Relaxed structures from a DFT study of S on As's site at the intrinsic stacking fault on (111) in AlAs (F-43m)

They can include metastable forms and reference structures, such as a clean host or a free molecule. Learned potentials proposed many of the starting structures, and made any amorphous part.

A guest at one site (Al96As95S, charge +1), relaxed in r2SCAN:
192
Lattice="12.0466 -6.9551 0 0 13.9102 0 0 0 26.2534" pbc="T T T"
As 6.028 -3.481 2.448
As 10.04 -3.478 2.447
As 0 0 2.447
As 4.016 -0.001 2.447
As 8.032 0 2.442
As 2.007 3.477 2.447
As 6.019 3.475 2.448
As 10.039 3.478 2.447
As 0 6.96 2.448
As 4.016 6.955 2.442
As 8.032 6.954 2.447
As 2.009 10.433 2.447
Al 8.036 -4.64 3.267
Al 2.008 -1.159 3.262
Al 6.025 -1.161 3.258
Al 10.04 -1.157 3.258
Al 0.001 2.317 3.262
Al 4.011 2.315 3.267
Al 8.03 2.317 3.258
Al 2.008 5.798 3.258
Al 6.022 5.794 3.258
Al 10.04 5.796 3.262
Al 0.001 9.279 3.267
Al 4.018 9.272 3.258
As 8.039 -4.641 5.736
As 2.009 -1.16 5.729
As 6.027 -1.161 5.721
As 10.039 -1.156 5.721
As 0 2.319 5.729
As 4.008 2.314 5.736
As 8.029 2.316 5.721
As 2.008 5.799 5.721
As 6.021 5.794 5.721
As 10.038 5.795 5.729
As 0 9.282 5.736
As 4.019 9.271 5.721
Al 10.049 -5.802 6.547
Al 4.021 -2.322 6.532
Al 8.035 -2.318 6.537
Al 1.998 1.153 6.547
Al 6.023 1.156 6.537
Al 10.037 1.161 6.537
Al 0.001 4.642 6.532
Al 4.013 4.637 6.537
Al 8.026 4.634 6.532
Al 2.01 8.117 6.537
Al 6.025 8.111 6.537
Al 0 11.603 6.547
As 10.042 -5.798 9.032
As 4.023 -2.323 8.994
As 8.033 -2.317 9
As 2.006 1.157 9.032
As 6.024 1.157 9
As 10.037 1.16 9
As 0 4.645 8.994
As 4.014 4.638 9
As 8.024 4.632 8.994
As 2.01 8.115 9
As 6.023 8.112 9
As 0 11.594 9.032
Al 6.029 -3.481 9.822
Al 10.044 -3.465 9.818
Al 0 0 9.817
Al 4.025 -0.011 9.818
Al 8.032 0 9.827
Al 2.004 3.491 9.818
Al 6.018 3.474 9.822
Al 10.026 3.474 9.818
Al 8.022 6.944 9.818
Al 0 6.962 9.822
Al 4.016 6.955 9.827
Al 2.022 10.43 9.818
As 6.03 -3.482 12.289
As 10.063 -3.49 12.286
S 0 0 12.297
As 3.993 -0.015 12.286
As 8.031 0 12.295
As 1.984 3.465 12.286
As 6.017 3.473 12.289
As 10.038 3.504 12.286
As 8.054 6.94 12.286
As 0 6.962 12.289
As 4.016 6.955 12.295
As 2.009 10.459 12.286
Al 10.028 -5.79 13.123
Al 4.029 -2.326 13.133
Al 8.037 -2.327 13.126
Al 2.019 1.165 13.123
Al 6.014 1.158 13.126
Al 10.043 1.168 13.126
Al 4.01 4.628 13.126
Al 8.018 4.629 13.133
Al 0 4.652 13.133
Al 2.004 8.123 13.126
Al 6.033 8.113 13.126
Al 0 11.579 13.123
As 10.055 -5.806 15.572
As 4.023 -2.323 15.589
As 8.035 -2.321 15.586
As 1.992 1.149 15.572
As 6.02 1.157 15.586
As 10.039 1.163 15.586
As 0 4.644 15.589
As 4.012 4.634 15.586
As 8.025 4.633 15.589
As 2.008 8.118 15.586
As 6.027 8.112 15.586
As 0 11.611 15.572
Al 6.031 -3.482 16.414
Al 10.044 -3.474 16.404
Al 0 0 16.431
Al 4.017 -0.006 16.404
Al 8.032 0 16.408
Al 2.004 3.481 16.404
Al 6.017 3.473 16.414
Al 10.034 3.479 16.404
Al 8.031 6.949 16.404
Al 0.001 6.963 16.414
Al 4.016 6.955 16.408
Al 2.013 10.435 16.404
As 6.024 -3.478 18.865
As 10.039 -3.483 18.858
As 0 0 18.875
As 4.012 0.002 18.858
As 8.032 0 18.862
As 2.008 3.473 18.858
As 6.024 3.477 18.865
As 10.043 3.479 18.858
As 0 6.955 18.865
As 4.016 6.955 18.862
As 8.036 6.957 18.858
As 2.004 10.435 18.858
Al 8.031 -4.637 19.686
Al 2.012 -1.161 19.689
Al 6.022 -1.158 19.682
Al 10.039 -1.162 19.682
Al 0.001 2.322 19.689
Al 4.016 2.318 19.686
Al 8.034 2.318 19.683
Al 2.009 5.794 19.683
Al 6.025 5.797 19.682
Al 10.036 5.794 19.689
Al 0.001 9.273 19.686
Al 4.014 9.274 19.683
As 8.032 -4.637 22.141
As 2.009 -1.16 22.144
As 6.023 -1.159 22.139
As 10.039 -1.161 22.139
As 0.001 2.319 22.144
As 4.016 2.318 22.141
As 8.033 2.319 22.139
As 2.008 5.794 22.139
As 6.025 5.796 22.139
As 10.039 5.795 22.144
As 0.001 9.274 22.141
As 4.015 9.274 22.139
Al 10.039 -5.796 22.963
Al 4.017 -2.319 22.963
Al 8.031 -2.318 22.96
Al 2.009 1.159 22.963
Al 6.024 1.159 22.96
Al 10.04 1.158 22.96
Al 0.001 4.638 22.963
Al 4.017 4.637 22.96
Al 8.031 4.636 22.963
Al 2.008 8.113 22.96
Al 6.023 8.114 22.96
Al 0.001 11.591 22.963
As 10.039 -5.796 25.421
As 4.018 -2.32 25.423
As 8.032 -2.319 25.419
As 2.008 1.159 25.421
As 6.023 1.159 25.419
As 10.039 1.159 25.419
As 0.001 4.638 25.423
As 4.016 4.636 25.419
As 8.03 4.636 25.423
As 2.008 8.114 25.419
As 6.024 8.114 25.419
As 0.001 11.592 25.421
Al 6.026 -3.479 26.239
Al 10.04 -3.478 26.238
Al 0.001 0 26.238
Al 4.016 0 26.238
Al 8.032 0 26.235
Al 2.008 3.477 26.238
Al 6.022 3.476 26.239
Al 10.039 3.477 26.238
Al 0.001 6.957 26.239
Al 4.016 6.955 26.235
Al 8.032 6.955 26.238
Al 2.009 10.432 26.238

A guest at one site (Al96As95S, charge +1), relaxed in r2SCAN:
192
Lattice="12.0466 -6.9551 0 0 13.9102 0 0 0 26.2534" pbc="T T T"
As 6.024 -3.478 2.447
As 10.039 -3.477 2.443
As 0 0 2.445
As 4.016 0 2.445
As 8.032 -0.001 2.447
As 2.008 3.477 2.445
As 6.024 3.478 2.443
As 10.038 3.478 2.447
As 0.001 6.956 2.447
As 4.015 6.956 2.447
As 8.031 6.954 2.447
As 2.008 10.432 2.443
Al 8.032 -4.637 3.264
Al 2.008 -1.16 3.262
Al 6.023 -1.159 3.263
Al 10.04 -1.16 3.264
Al 0 2.319 3.262
Al 4.016 2.319 3.262
Al 8.03 2.318 3.264
Al 2.008 5.796 3.263
Al 6.023 5.795 3.264
Al 10.039 5.796 3.263
Al 0 9.275 3.264
Al 4.016 9.275 3.264
As 8.034 -4.638 5.726
As 2.008 -1.159 5.725
As 6.024 -1.159 5.725
As 10.041 -1.16 5.726
As 0 2.318 5.725
As 4.016 2.318 5.725
As 8.029 2.317 5.726
As 2.008 5.796 5.725
As 6.021 5.795 5.726
As 10.039 5.796 5.725
As 0 9.276 5.726
As 4.016 9.276 5.726
Al 10.041 -5.798 6.542
Al 4.016 -2.315 6.542
Al 8.032 -2.319 6.537
Al 2.008 1.159 6.536
Al 6.021 1.157 6.542
Al 10.039 1.159 6.538
Al 0.003 4.636 6.542
Al 4.013 4.636 6.542
Al 8.031 4.636 6.537
Al 2.008 8.115 6.537
Al 6.024 8.114 6.538
Al 0 11.595 6.542
As 10.043 -5.798 9.009
As 4.015 -2.314 9.009
As 8.03 -2.318 9
As 2.008 1.159 9.004
As 6.019 1.157 9.009
As 10.039 1.159 9.001
As 0.004 4.634 9.009
As 4.012 4.634 9.009
As 8.032 4.637 9
As 2.008 8.113 9
As 6.024 8.114 9.001
As 0.001 11.597 9.009
Al 6.024 -3.478 9.821
Al 10.037 -3.476 9.818
Al 0.007 0.004 9.832
Al 4.009 0.004 9.832
Al 8.032 0 9.821
Al 2.008 3.47 9.832
Al 6.026 3.479 9.818
Al 10.039 3.477 9.821
Al 0 6.955 9.821
Al 4.016 6.955 9.821
Al 8.031 6.955 9.821
Al 2.008 10.43 9.818
As 6.023 -3.478 12.292
As 10.032 -3.474 12.288
As 0.002 0.001 12.324
As 4.014 0.001 12.324
As 8.031 0.001 12.292
As 2.008 3.476 12.324
As 6.03 3.481 12.288
As 10.04 3.477 12.292
As 0 6.955 12.292
As 4.016 6.955 12.292
As 8.031 6.956 12.292
As 2.008 10.425 12.288
Al 10.029 -5.786 13.11
Al 8.026 -2.316 13.116
Al 12.033 -2.315 13.11
Al 2.008 1.159 13.104
Al 6.033 1.17 13.11
Al 10.039 1.159 13.116
Al 4.03 4.64 13.11
Al 8.036 4.64 13.116
Al 2.008 8.108 13.116
Al 6.023 8.114 13.116
Al 0.004 11.578 13.11
Al 4.012 11.578 13.11
As 10.061 -5.781 15.578
As 8.025 -2.315 15.584
As 12.045 -2.345 15.578
S 2.008 1.159 15.583
As 6.002 1.174 15.578
As 10.039 1.159 15.584
As 4.018 4.61 15.578
As 8.038 4.641 15.583
As 2.008 8.107 15.583
As 6.024 8.114 15.584
As 0.024 11.604 15.578
As 3.992 11.603 15.579
Al 6.018 -3.471 16.41
Al 10.026 -3.47 16.421
Al 4.027 -0.007 16.406
Al 8.023 0.002 16.41
Al 2.008 3.491 16.406
Al 6.037 3.485 16.421
Al 10.045 3.484 16.41
Al 0.003 6.947 16.41
Al 4.013 6.947 16.41
Al 12.036 6.949 16.406
Al 8.04 6.957 16.41
Al 2.008 10.418 16.421
As 0.022 0.013 18.848
As 3.994 0.012 18.848
As 2.008 3.452 18.848
As 10.033 -3.474 18.87
As 8.028 0.005 18.862
As 12.044 -0.006 18.862
As 6.03 3.481 18.87
As 10.045 3.478 18.862
As 4.018 6.949 18.862
As 8.035 6.96 18.862
As 2.008 10.425 18.87
As 6.017 10.433 18.862
Al 8.026 -4.634 19.691
Al 12.037 -4.631 19.692
Al 6.02 -1.157 19.673
Al 10.034 -1.156 19.691
Al 4.026 2.324 19.692
Al 8.037 2.321 19.691
Al 2.008 5.792 19.673
Al 6.029 5.799 19.691
Al 10.043 5.798 19.672
Al 0 9.267 19.691
Al 4.016 9.267 19.691
Al 2.008 12.739 19.692
As 8.029 -4.635 22.144
As 2.008 -1.159 22.142
As 6.015 -1.155 22.13
As 10.036 -1.158 22.144
As 0.001 2.318 22.142
As 4.015 2.318 22.142
As 8.034 2.32 22.144
As 2.008 5.787 22.129
As 6.026 5.797 22.144
As 10.047 5.801 22.129
As 0 9.27 22.144
As 4.016 9.27 22.144
Al 10.037 -5.795 22.963
Al 8.025 -2.315 22.959
Al 12.045 -2.317 22.963
Al 2.008 1.159 22.965
Al 6.026 1.16 22.963
Al 10.039 1.159 22.968
Al 4.018 4.638 22.963
Al 8.037 4.64 22.959
Al 2.008 8.107 22.959
Al 6.024 8.114 22.968
Al 0 11.59 22.963
Al 4.016 11.59 22.963
As 10.039 -5.796 25.419
As 4.016 -2.319 25.419
As 8.028 -2.317 25.417
As 2.008 1.159 25.42
As 6.024 1.159 25.419
As 10.039 1.159 25.423
As 0 4.637 25.419
As 4.016 4.637 25.419
As 8.034 4.638 25.417
As 2.008 8.111 25.417
As 6.023 8.114 25.423
As 0 11.592 25.419
Al 6.023 -3.477 26.241
Al 10.037 -3.477 26.237
Al 0 0 26.239
Al 4.016 0 26.239
Al 8.031 0 26.241
Al 2.008 3.478 26.239
Al 6.025 3.479 26.237
Al 10.039 3.478 26.241
Al 0 6.955 26.241
Al 4.016 6.955 26.241
Al 8.032 6.955 26.241
Al 2.008 10.43 26.237

A guest at one site (Al96As95S, charge +1), relaxed in r2SCAN:
192
Lattice="12.0466 -6.9551 0 0 13.9102 0 0 0 26.2534" pbc="T T T"
As 6.026 -3.479 2.443
As -0.001 0 2.449
As 4.017 0 2.449
As 8.034 -0.001 2.443
As 2.008 3.479 2.449
As 10.037 3.476 2.443
As 0 6.958 2.443
As 4.016 6.958 2.443
As 8.029 6.954 2.443
As 10.047 -3.482 2.457
As 6.016 3.473 2.457
As 2.008 10.441 2.457
Al 6.028 -1.161 3.254
Al 10.042 -1.158 3.259
Al 2.008 -1.147 3.267
Al 0.01 2.313 3.267
Al 4.006 2.313 3.267
Al 8.03 2.316 3.259
Al 12.045 2.321 3.259
Al 2.008 5.801 3.254
Al 6.021 5.797 3.259
Al 10.035 5.794 3.254
Al 4.018 9.276 3.259
Al 8.032 9.271 3.259
As 8.031 -4.638 5.723
As 6.028 -1.162 5.718
As 10.04 -1.158 5.723
As 8.032 2.317 5.723
As 2.008 5.802 5.718
As 6.023 5.797 5.723
As 10.034 5.793 5.718
As -0.001 9.274 5.723
As 4.017 9.274 5.723
As 2.008 -1.155 5.751
As 0.004 2.316 5.751
As 4.012 2.316 5.751
Al 4.027 -2.321 6.533
Al 8.035 -2.32 6.538
Al 2.008 1.159 6.532
Al 6.032 1.152 6.533
Al 10.039 1.159 6.543
Al 0.003 4.648 6.533
Al 4.013 4.648 6.533
Al 8.027 4.635 6.538
Al 12.036 4.634 6.533
Al 2.008 8.119 6.538
Al 6.024 8.115 6.543
Al 10.031 8.107 6.533
As 10.061 -5.785 8.994
As 3.996 -2.304 8.994
As 8.027 -2.316 8.997
S 2.008 1.159 9.005
As 6.001 1.17 8.994
As 10.039 1.159 9.003
As 0.002 4.612 8.994
As 4.013 4.612 8.994
As 8.036 4.64 8.997
As 2.008 8.109 8.997
As 6.024 8.114 9.003
As 0.02 11.606 8.994
Al 6.02 -3.469 9.835
Al 10.029 -3.471 9.838
Al 4.026 -0.006 9.835
Al 8.023 0 9.835
Al 2.008 3.49 9.835
Al 6.034 3.484 9.838
Al 10.043 3.486 9.835
Al 0.005 6.948 9.835
Al 4.011 6.948 9.835
Al 12.036 6.949 9.835
Al 8.04 6.955 9.835
Al 2.008 10.421 9.838
As 6.02 -3.476 12.294
As 10.033 -3.474 12.295
As 0.017 0.01 12.283
As 3.999 0.01 12.283
As 8.028 0.002 12.294
As 2.008 3.459 12.283
As 6.029 3.481 12.294
As 10.042 3.48 12.294
As 0 6.952 12.294
As 4.015 6.952 12.294
As 8.034 6.957 12.294
As 2.008 10.426 12.294
Al 10.038 -5.79 13.119
Al 8.025 -2.315 13.128
Al 12.041 -2.32 13.119
Al 2.008 1.159 13.148
Al 6.025 1.165 13.119
Al 10.039 1.159 13.124
Al 4.021 4.635 13.119
Al 8.037 4.64 13.128
Al 2.008 8.108 13.128
Al 6.023 8.114 13.124
Al 0.004 11.588 13.119
Al 4.011 11.588 13.119
As 10.042 -5.798 15.58
As 4.016 -2.314 15.58
As 8.032 -2.319 15.587
As 2.008 1.159 15.599
As 6.02 1.157 15.58
As 10.039 1.159 15.585
As 0.004 4.635 15.58
As 4.012 4.635 15.58
As 8.03 4.636 15.587
As 2.008 8.116 15.587
As 6.023 8.114 15.585
As 0 11.596 15.58
Al 6.023 -3.477 16.406
Al 10.042 -3.479 16.404
Al 4.019 -0.002 16.413
Al 8.031 0 16.406
Al 2.008 3.481 16.413
Al 6.021 3.476 16.404
Al 10.039 3.478 16.406
Al 0.001 6.955 16.406
Al 4.016 6.955 16.406
Al 8.032 6.955 16.406
Al 12.044 6.953 16.413
Al 2.008 10.436 16.404
As 6.023 -3.477 18.862
As 10.04 -3.478 18.86
As 0 0 18.867
As 4.016 0 18.867
As 8.03 0.001 18.862
As 2.008 3.479 18.867
As 6.023 3.477 18.86
As 10.04 3.478 18.862
As 0 6.954 18.862
As 4.016 6.954 18.862
As 8.032 6.956 18.862
As 2.008 10.434 18.86
Al 8.032 -4.636 19.681
Al 2.008 -1.16 19.684
Al 6.025 -1.16 19.686
Al 10.039 -1.159 19.681
Al -0.001 2.319 19.684
Al 4.017 2.319 19.684
Al 8.031 2.319 19.681
Al 2.008 5.798 19.686
Al 6.024 5.796 19.681
Al 10.038 5.795 19.686
Al 0.001 9.274 19.681
Al 4.015 9.274 19.681
As 8.032 -4.637 22.141
As 2.008 -1.159 22.143
As 6.025 -1.16 22.145
As 10.039 -1.16 22.141
As 0 2.319 22.143
As 4.016 2.319 22.143
As 8.031 2.319 22.141
As 2.008 5.798 22.145
As 6.023 5.796 22.141
As 10.038 5.795 22.145
As 0.001 9.274 22.141
As 4.015 9.274 22.141
Al 10.039 -5.796 22.96
Al 4.016 -2.318 22.96
Al 8.034 -2.319 22.961
Al 2.008 1.159 22.959
Al 6.024 1.159 22.96
Al 10.039 1.159 22.956
Al 0 4.637 22.96
Al 4.016 4.637 22.96
Al 8.029 4.636 22.961
Al 2.008 8.117 22.961
Al 6.024 8.115 22.956
Al 0 11.592 22.96
As 10.039 -5.796 25.422
As 4.016 -2.318 25.422
As 8.036 -2.321 25.424
As 2.008 1.159 25.421
As 6.024 1.159 25.422
As 10.039 1.159 25.417
As 0.001 4.637 25.422
As 4.015 4.637 25.422
As 8.027 4.634 25.424
As 2.008 8.12 25.424
As 6.024 8.114 25.417
As 0 11.592 25.422
Al 6.025 -3.478 26.234
Al 10.044 -3.48 26.242
Al 0.001 0.001 26.235
Al 4.015 0.001 26.235
Al 8.033 -0.001 26.234
Al 2.008 3.477 26.235
Al 6.019 3.475 26.242
Al 10.037 3.477 26.234
Al 0 6.957 26.234
Al 4.016 6.957 26.234
Al 8.03 6.954 26.234
Al 2.008 10.438 26.242

A guest at one site (Al96As95S, charge +1), relaxed in r2SCAN:
192
Lattice="12.0466 -6.9551 0 0 13.9102 0 0 0 26.2534" pbc="T T T"
As 6.019 -3.474 2.443
As 10.04 -3.501 2.437
S 0 0.001 2.447
As 3.994 0.012 2.438
As 8.031 0.001 2.446
As 2.006 3.454 2.437
As 6.028 3.481 2.442
As 10.059 3.492 2.437
As 0 6.951 2.442
As 4.015 6.956 2.446
As 8.053 6.967 2.438
As 1.988 10.447 2.437
Al 8.022 -4.63 3.277
Al 2.019 -1.165 3.271
Al 6.016 -1.158 3.272
Al 10.043 -1.165 3.272
Al 0 2.332 3.271
Al 4.025 2.325 3.277
Al 8.035 2.326 3.272
Al 2.004 5.79 3.272
Al 6.031 5.797 3.272
Al 10.028 5.79 3.271
Al 0 9.263 3.277
Al 4.012 9.281 3.272
As 8.026 -4.633 5.728
As 6.02 -1.154 5.724
As 10.037 -1.163 5.724
As 1.986 -1.146 5.712
As 0 2.294 5.712
As 4.021 2.322 5.728
As 8.037 2.32 5.724
As 2.01 5.792 5.724
As 6.027 5.802 5.724
As 10.06 5.809 5.712
As 0 9.268 5.728
As 4.01 9.275 5.724
Al 4.013 -2.316 6.535
Al 0 4.634 6.535
Al 8.034 4.639 6.535
Al 10.028 -5.789 6.554
Al 8.027 -2.315 6.552
Al 2.019 1.166 6.554
Al 6.028 1.163 6.551
Al 10.039 1.155 6.551
Al 4.02 4.64 6.551
Al 2.008 8.11 6.551
Al 6.019 8.118 6.552
Al 0 11.58 6.554
As 10.039 -5.795 9.004
As 4.008 -2.313 8.991
As 8.029 -2.316 9.003
As 2.008 1.16 9.003
As 6.025 1.162 9.003
As 10.039 1.157 9.003
As 0 4.629 8.991
As 4.018 4.639 9.003
As 8.039 4.642 8.991
As 2.007 8.113 9.003
As 6.021 8.117 9.003
As 0 11.593 9.003
Al 6.018 -3.473 9.826
Al 10.037 -3.475 9.83
Al 0 0.001 9.832
Al 4.017 0.002 9.83
Al 8.031 0.001 9.833
Al 2.01 3.48 9.83
Al 6.029 3.482 9.826
Al 10.039 3.476 9.83
Al 0 6.95 9.826
Al 4.015 6.956 9.833
Al 8.029 6.957 9.831
Al 2.008 10.431 9.83
As 6.021 -3.475 12.29
As 10.039 -3.476 12.293
As 0 0.001 12.294
As 4.015 0.001 12.293
As 8.031 0.001 12.295
As 2.007 3.479 12.293
As 6.026 3.48 12.29
As 10.038 3.479 12.293
As 0 6.953 12.29
As 4.015 6.956 12.295
As 8.031 6.956 12.293
As 2.008 10.434 12.293
Al 10.038 -5.795 13.12
Al 4.015 -2.317 13.122
Al 8.029 -2.318 13.119
Al 2.008 1.16 13.12
Al 6.023 1.161 13.119
Al 10.04 1.159 13.119
Al 0 4.637 13.122
Al 4.017 4.637 13.119
Al 8.031 4.638 13.122
Al 2.006 8.114 13.119
Al 6.023 8.117 13.119
Al 0 11.592 13.12
As 10.039 -5.795 15.586
As 4.016 -2.318 15.588
As 8.031 -2.318 15.585
As 2.008 1.16 15.586
As 6.022 1.16 15.585
As 10.039 1.161 15.585
As 0 4.639 15.588
As 4.015 4.637 15.585
As 8.03 4.637 15.588
As 2.007 8.116 15.585
As 6.024 8.115 15.585
As 0 11.593 15.586
Al 6.025 -3.478 16.404
Al 10.039 -3.477 16.403
Al 0 0.001 16.402
Al 4.015 0.001 16.403
Al 8.031 0.001 16.4
Al 2.008 3.478 16.403
Al 6.021 3.477 16.404
Al 10.039 3.479 16.403
Al 0 6.958 16.404
Al 4.016 6.956 16.4
Al 8.031 6.956 16.403
Al 2.008 10.434 16.403
As 6.027 -3.479 18.867
As 10.039 -3.476 18.865
As 0 0.001 18.864
As 4.015 0 18.865
As 8.031 0.001 18.86
As 2.007 3.479 18.865
As 6.019 3.476 18.867
As 10.038 3.479 18.865
As 0 6.961 18.867
As 4.016 6.956 18.86
As 8.031 6.955 18.865
As 2.008 10.434 18.865
Al 8.036 -4.638 19.685
Al 2.007 -1.158 19.678
Al 6.025 -1.159 19.676
Al 10.039 -1.157 19.676
Al 0 2.319 19.678
Al 4.011 2.317 19.685
Al 8.03 2.319 19.676
Al 2.008 5.799 19.676
Al 6.022 5.796 19.676
Al 10.04 5.797 19.678
Al 0 9.28 19.685
Al 4.017 9.274 19.676
As 2.009 -1.159 22.145
As 6.026 -1.16 22.14
As 10.039 -1.155 22.14
As 0 2.321 22.145
As 8.029 2.318 22.14
As 2.008 5.8 22.14
As 6.021 5.796 22.14
As 10.038 5.796 22.145
As 4.018 9.273 22.14
As 8.039 -4.64 22.153
As 4.008 2.315 22.153
As 0 9.283 22.153
Al 10.049 -5.801 22.963
Al 4.02 -2.32 22.951
Al 8.034 -2.317 22.955
Al 1.998 1.154 22.963
Al 6.022 1.158 22.955
Al 10.037 1.162 22.955
Al 0 4.643 22.951
Al 4.013 4.638 22.955
Al 8.027 4.635 22.951
Al 2.01 8.118 22.955
Al 6.025 8.113 22.955
Al 0 11.605 22.963
As 10.043 -5.797 25.447
As 4.021 -2.32 25.415
As 8.032 -2.316 25.419
As 2.004 1.158 25.447
As 6.024 1.159 25.419
As 10.038 1.16 25.419
As 0 4.644 25.415
As 4.015 4.639 25.419
As 8.026 4.635 25.415
As 2.009 8.115 25.419
As 6.023 8.114 25.419
As 0 11.597 25.447
Al 6.028 -3.479 26.235
Al 10.042 -3.465 26.23
Al 0 0.001 26.227
Al 4.024 -0.007 26.23
Al 8.031 0.001 26.238
Al 2.005 3.49 26.23
Al 6.019 3.476 26.235
Al 10.028 3.475 26.23
Al 8.023 6.948 26.23
Al 0 6.961 26.235
Al 4.016 6.956 26.238
Al 2.019 10.43 26.23

A guest at one site (Al96As95S, charge +1), relaxed in r2SCAN:
192
Lattice="12.0466 -6.9551 0 0 13.9102 0 0 0 26.2534" pbc="T T T"
Al 10.029 -3.471 -0.001
Al 6.033 3.484 -0.001
Al 2.008 10.422 -0.001
As 10.034 -3.474 2.45
As 0.022 0.013 2.433
As 3.994 0.013 2.433
As 8.028 0.005 2.445
As 12.044 -0.005 2.445
As 2.008 3.453 2.433
As 6.029 3.481 2.449
As 10.045 3.479 2.445
As 4.018 6.95 2.445
As 8.035 6.96 2.445
As 2.008 10.427 2.449
As 6.018 10.434 2.445
Al 8.027 -4.634 3.273
Al 12.036 -4.63 3.276
Al 6.021 -1.157 3.256
Al 10.034 -1.156 3.273
Al 4.027 2.325 3.276
Al 8.036 2.322 3.273
Al 2.008 5.793 3.256
Al 6.028 5.799 3.273
Al 10.042 5.798 3.256
Al 0 9.269 3.273
Al 4.016 9.269 3.273
Al 2.008 12.739 3.276
As 8.029 -4.635 5.726
As 2.008 -1.159 5.726
As 6.016 -1.154 5.713
As 10.036 -1.158 5.726
As 0 2.319 5.726
As 4.016 2.319 5.726
As 8.034 2.321 5.726
As 2.008 5.787 5.713
As 6.026 5.798 5.726
As 10.047 5.801 5.713
As 0 9.271 5.726
As 4.015 9.271 5.726
Al 10.037 -5.795 6.546
Al 8.026 -2.315 6.542
Al 12.045 -2.317 6.546
Al 2.008 1.16 6.548
Al 6.026 1.161 6.546
Al 4.018 4.639 6.546
Al 8.037 4.64 6.542
Al 2.008 8.108 6.542
Al 0 11.59 6.546
Al 4.016 11.59 6.546
Al 10.039 1.16 6.55
Al 6.023 8.115 6.55
As 10.039 -5.796 9.001
As 4.016 -2.318 9.001
As 8.028 -2.316 8.998
As 2.008 1.16 9.002
As 6.024 1.16 9.001
As 10.039 1.16 9.005
As 0 4.637 9.001
As 4.016 4.637 9.001
As 8.034 4.639 8.998
As 2.008 8.111 8.998
As 6.023 8.115 9.005
As 0 11.592 9.001
Al 6.023 -3.477 9.829
Al 10.037 -3.476 9.825
Al 0 0 9.828
Al 4.016 0 9.828
Al 8.031 0 9.829
Al 2.008 3.478 9.828
Al 6.025 3.479 9.825
Al 10.039 3.479 9.829
Al 0.001 6.955 9.829
Al 4.015 6.955 9.829
Al 8.032 6.956 9.829
Al 2.008 10.431 9.825
As 6.024 -3.476 12.295
As 10.039 -3.477 12.292
As 0 0 12.294
As 4.016 0 12.294
As 8.031 0 12.295
As 2.008 3.478 12.294
As 6.023 3.478 12.292
As 10.039 3.479 12.295
As 0.001 6.955 12.295
As 4.015 6.955 12.295
As 8.032 6.955 12.295
As 2.008 10.433 12.292
Al 10.039 -5.795 13.117
Al 4.015 -2.318 13.117
Al 8.033 -2.319 13.119
Al 2.008 1.16 13.116
Al 6.023 1.16 13.117
Al 10.039 1.16 13.116
Al 0 4.637 13.117
Al 4.016 4.637 13.117
Al 8.03 4.636 13.119
Al 2.008 8.116 13.119
Al 6.023 8.115 13.116
Al 0.001 11.592 13.117
As 10.039 -5.796 15.587
As 4.016 -2.317 15.587
As 8.036 -2.32 15.589
As 2.008 1.16 15.586
As 6.023 1.159 15.587
As 10.039 1.16 15.584
As 0.001 4.637 15.587
As 4.015 4.637 15.587
As 8.027 4.635 15.589
As 2.008 8.12 15.589
As 6.023 8.115 15.584
As 0 11.593 15.587
Al 6.025 -3.478 16.398
Al 10.044 -3.48 16.406
Al 0.001 0.001 16.4
Al 4.015 0.001 16.4
Al 8.033 0 16.398
Al 2.008 3.477 16.4
Al 6.019 3.475 16.406
Al 10.038 3.478 16.398
Al 0.001 6.957 16.398
Al 4.016 6.957 16.398
Al 8.03 6.955 16.398
Al 2.008 10.439 16.407
As 6.026 -3.478 18.861
As 10.046 -3.481 18.875
As -0.001 0 18.866
As 4.017 0 18.866
As 8.033 -0.001 18.861
As 2.008 3.48 18.866
As 6.016 3.474 18.875
As 10.037 3.477 18.861
As 0 6.958 18.861
As 4.016 6.958 18.861
As 8.029 6.954 18.861
As 2.008 10.442 18.875
Al 8.032 -4.639 19.676
Al 6.028 -1.161 19.673
Al 10.042 -1.158 19.676
Al 2.008 -1.147 19.684
Al 0.01 2.313 19.684
Al 4.006 2.313 19.684
Al 8.03 2.316 19.676
Al 12.045 2.321 19.676
Al 2.008 5.801 19.672
Al 6.021 5.797 19.676
Al 10.035 5.794 19.672
Al 4.017 9.276 19.676
As 8.031 -4.637 22.14
As 6.028 -1.161 22.137
As 10.04 -1.158 22.14
As 8.032 2.318 22.141
As 2.008 5.802 22.137
As 6.023 5.797 22.14
As 10.034 5.794 22.137
As -0.001 9.274 22.14
As 4.017 9.274 22.141
As 2.008 -1.155 22.168
As 0.004 2.317 22.168
As 4.012 2.317 22.168
Al 2.008 1.16 22.948
Al 4.027 -2.321 22.951
Al 8.035 -2.32 22.957
Al 6.032 1.152 22.951
Al 10.039 1.16 22.959
Al 0.003 4.648 22.951
Al 4.013 4.648 22.951
Al 8.027 4.635 22.957
Al 12.036 4.634 22.951
Al 2.008 8.12 22.957
Al 6.024 8.115 22.96
Al 10.031 8.107 22.951
As 10.061 -5.785 25.412
As 3.996 -2.305 25.412
As 8.027 -2.315 25.417
S 2.008 1.16 25.421
As 6.002 1.17 25.412
As 10.039 1.16 25.42
As 0.002 4.613 25.412
As 4.014 4.613 25.412
As 8.036 4.64 25.417
As 2.008 8.11 25.417
As 6.023 8.115 25.42
As 0.021 11.606 25.412
Al 6.019 -3.47 26.246
Al 4.027 -0.006 26.246
Al 8.023 0.001 26.246
Al 2.008 3.491 26.246
Al 10.043 3.485 26.246
Al 0.004 6.949 26.246
Al 4.012 6.949 26.246
Al 12.036 6.949 26.246
Al 8.039 6.956 26.246
